Relaxed surfaces of Pt2Ge (I4/mmm)

Miller indices refer to the conventional cell with roughly a = 4.0 Å, c = 6.3 Å. A slab's termination, or an adsorbate's site, needn't be the most stable one. Unless it was free, the lattice is the bulk crystal's, which may come from another functional.

A (001) slab with C added as an adsorbate (1 C, 6 Ge and 12 Pt atoms), relaxed in RPBE with the first 11 atoms held:
19
Lattice="5.6897 0 0 0 5.6897 0 0 0 23.8954" pbc="T T F"
Ge 0 0 6.099
Pt 1.464 1.464 7.506
Pt 4.225 1.464 7.506
Pt 1.464 4.225 7.506
Pt 4.225 4.225 7.506
Ge 2.845 0 9.065
Ge 0 2.845 9.061
Pt 1.422 1.422 10.698
Pt 4.268 1.422 10.698
Pt 1.422 4.267 10.698
Pt 4.268 4.267 10.698
Ge -0.001 0 12.295
Ge 2.845 2.845 12.296
Pt 1.427 1.413 14.057
Pt 4.257 1.412 14.056
Pt 1.426 4.275 14.057
Pt 4.256 4.275 14.057
C 2.842 5.689 14.477
Ge 5.687 2.844 15.692

A (001) slab (6 Ge and 12 Pt atoms), relaxed in RPBE with the first 11 atoms held:
18
Lattice="5.6897 0 0 0 5.6897 0 0 0 23.8954" pbc="T T F"
Ge 0 0 6.099
Pt 1.464 1.464 7.506
Pt 4.225 1.464 7.506
Pt 1.464 4.225 7.506
Pt 4.225 4.225 7.506
Ge 2.845 0 9.065
Ge 0 2.845 9.061
Pt 1.422 1.422 10.698
Pt 4.268 1.422 10.698
Pt 1.422 4.267 10.698
Pt 4.268 4.267 10.698
Ge 0 0 12.335
Ge 2.844 2.845 12.333
Pt 1.465 1.378 13.878
Pt 4.223 1.378 13.878
Pt 1.465 4.311 13.878
Pt 4.223 4.311 13.878
Ge 5.689 2.845 15.273

A (001) slab with CH3 added as an adsorbate (1 C, 6 Ge, 3 H and 12 Pt atoms), relaxed in RPBE with the first 11 atoms held:
22
Lattice="5.6897 0 0 0 5.6897 0 0 0 23.8954" pbc="T T F"
Ge 0 0 6.099
Pt 1.464 1.464 7.506
Pt 4.225 1.464 7.506
Pt 1.464 4.225 7.506
Pt 4.225 4.225 7.506
Ge 2.845 0 9.065
Ge 0 2.845 9.061
Pt 1.422 1.422 10.698
Pt 4.268 1.422 10.698
Pt 1.422 4.267 10.698
Pt 4.268 4.267 10.698
Ge 2.846 2.845 12.341
Ge -0.001 5.689 12.339
Pt 1.48 1.363 13.91
Pt 4.212 1.364 13.912
Pt 1.48 4.325 13.912
Pt 4.212 4.324 13.913
Ge 0.003 2.842 15.228
C 0.009 2.835 17.218
H 5.352 1.856 17.568
H 1.031 3.021 17.57
H 5.026 3.624 17.578
